Relaxed crystal structures

ThFe5 (P6/mmm), relaxed in r2SCAN:
{"group": "P6/mmm", "cell": {"a": 5.096, "c": 4.071}, "sites": [["Th", "1a", 0, 0, 0], ["Fe", "2c", "1/3", "2/3", 0], ["Fe", "3g", 0.5, 0, 0.5]]}

ThFe3Ni2 (P6/mmm), relaxed in r2SCAN:
{"group": "P6/mmm", "cell": {"a": 4.987, "c": 4.137}, "sites": [["Th", "1a", 0, 0, 0], ["Ni", "2c", "1/3", "2/3", 0], ["Fe", "3g", 0.5, 0, 0.5]]}

CaMn2Pt3 (P6/mmm), relaxed in r2SCAN:
{"group": "P6/mmm", "cell": {"a": 5.533, "c": 4.119}, "sites": [["Ca", "1a", 0, 0, 0], ["Mn", "2c", "1/3", "2/3", 0], ["Pt", "3g", 0.5, 0, 0.5]]}

YFe5 (P6/mmm), relaxed in r2SCAN:
{"group": "P6/mmm", "cell": {"a": 5.145, "c": 3.923}, "sites": [["Y", "1a", 0, 0, 0], ["Fe", "2c", "1/3", "2/3", 0], ["Fe", "3g", 0.5, 0, 0.5]]}
